Relaxed surfaces of Cu3Sb (Pmmn)

Miller indices refer to the conventional cell with roughly a = 4.3 Å, b = 5.5 Å, c = 5.0 Å. A slab's termination, or an adsorbate's site, needn't be the most stable one. Unless it was free, the lattice is the bulk crystal's, which may come from another functional.

A (100) slab (18 Cu and 6 Sb atoms), relaxed in r2SCAN:
24
Lattice="5.0535 0 0 0 5.4467 0 0 0 24.8867" pbc="T T F"
Sb 4.251 1.362 6.93
Cu 1.848 0.086 7.309
Cu 1.848 2.637 7.309
Cu 3.933 4.085 7.298
Sb 0.815 4.085 9.215
Cu 3.365 0.077 9.307
Cu 0.859 1.362 9.303
Cu 3.365 2.646 9.307
Cu 1.809 0.028 11.332
Cu 1.809 2.696 11.332
Cu 3.951 4.085 11.397
Sb 4.25 1.362 11.485
Sb 0.803 4.085 13.401
Cu 1.103 1.362 13.49
Cu 3.244 2.751 13.555
Cu 3.244 5.419 13.555
Cu 1.688 2.801 15.58
Cu 4.195 4.085 15.584
Cu 1.688 5.369 15.58
Sb 4.239 1.362 15.672
Cu 1.121 1.362 17.588
Cu 3.205 2.809 17.578
Cu 3.205 5.361 17.578
Sb 0.803 4.085 17.956

A (100) slab with H added as an adsorbate (36 Cu, 1 H and 12 Sb atoms), relaxed in r2SCAN with the first 24 atoms held:
49
Lattice="5.0535 5.4467 0 -5.0535 5.4467 0 0 0 24.8867" pbc="T T F"
Sb -0.803 1.362 5.68
Sb -0.803 6.808 5.68
Cu -1.121 4.085 6.048
Cu -1.121 9.532 6.048
Cu 1.848 2.637 6.059
Cu -3.205 5.533 6.059
Cu 1.848 5.533 6.059
Cu 1.848 8.084 6.059
Sb 0.815 4.085 7.965
Sb 0.815 9.532 7.965
Cu 0.859 1.362 8.053
Cu -1.688 2.646 8.057
Cu -1.688 5.524 8.057
Cu 3.365 5.524 8.057
Cu 0.859 6.808 8.053
Cu -1.688 8.093 8.057
Cu 1.809 2.696 10.082
Cu -1.103 4.085 10.147
Cu -3.244 5.474 10.082
Cu 1.809 5.474 10.082
Cu 1.809 8.142 10.082
Cu -1.103 9.532 10.147
Sb -0.803 1.362 10.235
Sb -0.803 6.808 10.235
Sb 0.801 4.058 12.163
Cu 1.144 6.807 12.172
Sb 0.801 9.558 12.163
Cu -1.866 5.362 12.268
Cu -1.867 8.254 12.268
Cu 1.074 1.361 12.381
Cu -1.739 2.709 12.352
Cu 3.316 5.461 12.353
Sb -0.869 6.808 14.227
Cu 1.639 5.464 14.261
Cu 1.637 8.149 14.26
Cu -0.824 4.111 14.358
Cu -0.826 9.505 14.358
Cu 1.792 2.924 14.46
Cu -3.259 5.241 14.461
Sb -0.791 1.362 14.589
Cu -2.016 2.997 16.256
Cu 3.04 5.173 16.257
Cu 1.039 6.807 16.323
Cu -3.631 6.805 16.441
Cu -1.503 5.507 16.453
Cu -1.507 8.109 16.454
Sb 0.745 4.053 16.737
Sb 0.742 9.56 16.738
H -2.112 6.807 17.396

A (100) slab with H added as an adsorbate (36 Cu, 1 H and 12 Sb atoms), relaxed in r2SCAN with the first 24 atoms held:
49
Lattice="5.0535 5.4467 0 -5.0535 5.4467 0 0 0 24.8867" pbc="T T F"
Sb -0.803 1.362 5.68
Sb -0.803 6.808 5.68
Cu -1.121 4.085 6.048
Cu -1.121 9.532 6.048
Cu 1.848 2.637 6.059
Cu -3.205 5.533 6.059
Cu 1.848 5.533 6.059
Cu 1.848 8.084 6.059
Sb 0.815 4.085 7.965
Sb 0.815 9.532 7.965
Cu 0.859 1.362 8.053
Cu -1.688 2.646 8.057
Cu -1.688 5.524 8.057
Cu 3.365 5.524 8.057
Cu 0.859 6.808 8.053
Cu -1.688 8.093 8.057
Cu 1.809 2.696 10.082
Cu -1.103 4.085 10.147
Cu -3.244 5.474 10.082
Cu 1.809 5.474 10.082
Cu 1.809 8.142 10.082
Cu -1.103 9.532 10.147
Sb -0.803 1.362 10.235
Sb -0.803 6.808 10.235
Cu 1.038 1.362 12.148
Sb 0.873 4.175 12.203
Sb 0.872 9.44 12.203
Cu -1.746 2.884 12.251
Cu 3.309 5.285 12.251
Cu -1.846 5.47 12.399
Cu -1.844 8.146 12.401
Cu 1.43 6.807 13.091
Sb -0.992 1.361 14.228
Cu 1.483 2.563 14.334
Cu -3.574 5.603 14.332
Cu -0.464 4.169 14.538
Sb -0.865 6.804 14.519
Cu -0.464 9.439 14.538
Cu -2.873 3.295 14.56
Cu 2.183 4.872 14.559
Cu 1.528 6.806 15.997
Cu -2.027 5.24 16.218
Cu -2.023 8.37 16.218
Cu -1.294 2.712 16.513
Cu 3.76 5.452 16.51
Cu 0.951 1.359 16.593
Sb 0.984 4.262 16.908
Sb 0.98 9.349 16.909
H -0.674 1.358 17.384

A (100) slab (36 Cu and 12 Sb atoms), relaxed in r2SCAN with the first 24 atoms held:
48
Lattice="5.0535 5.4467 0 -5.0535 5.4467 0 0 0 24.8867" pbc="T T F"
Sb -0.803 1.362 5.68
Sb -0.803 6.808 5.68
Cu -1.121 4.085 6.048
Cu -1.121 9.532 6.048
Cu 1.848 2.637 6.059
Cu -3.205 5.533 6.059
Cu 1.848 5.533 6.059
Cu 1.848 8.084 6.059
Sb 0.815 4.085 7.965
Sb 0.815 9.532 7.965
Cu 0.859 1.362 8.053
Cu -1.688 2.646 8.057
Cu -1.688 5.524 8.057
Cu 3.365 5.524 8.057
Cu 0.859 6.808 8.053
Cu -1.688 8.093 8.057
Cu 1.809 2.696 10.082
Cu -1.103 4.085 10.147
Cu -3.244 5.474 10.082
Cu 1.809 5.474 10.082
Cu 1.809 8.142 10.082
Cu -1.103 9.532 10.147
Sb -0.803 1.362 10.235
Sb -0.803 6.808 10.235
Sb 0.819 4.067 12.141
Cu 1.06 6.808 12.125
Sb 0.819 9.55 12.141
Cu -1.746 5.33 12.292
Cu -1.746 8.286 12.292
Cu 1.246 1.362 12.377
Cu -1.837 2.685 12.396
Cu 3.217 5.485 12.396
Cu 1.44 5.553 14.265
Cu 1.44 8.064 14.265
Cu 1.879 3.119 14.407
Cu -0.73 4.012 14.356
Cu -3.174 5.051 14.407
Sb -1.074 6.808 14.447
Cu -0.73 9.605 14.356
Sb -0.635 1.362 14.483
Cu -2.08 2.687 16.163
Cu 2.973 5.483 16.162
Cu -3.505 6.809 16.17
Cu -1.569 5.17 16.435
Cu 0.8 6.809 16.393
Cu -1.569 8.447 16.435
Sb 0.88 4.054 16.776
Sb 0.88 9.563 16.776
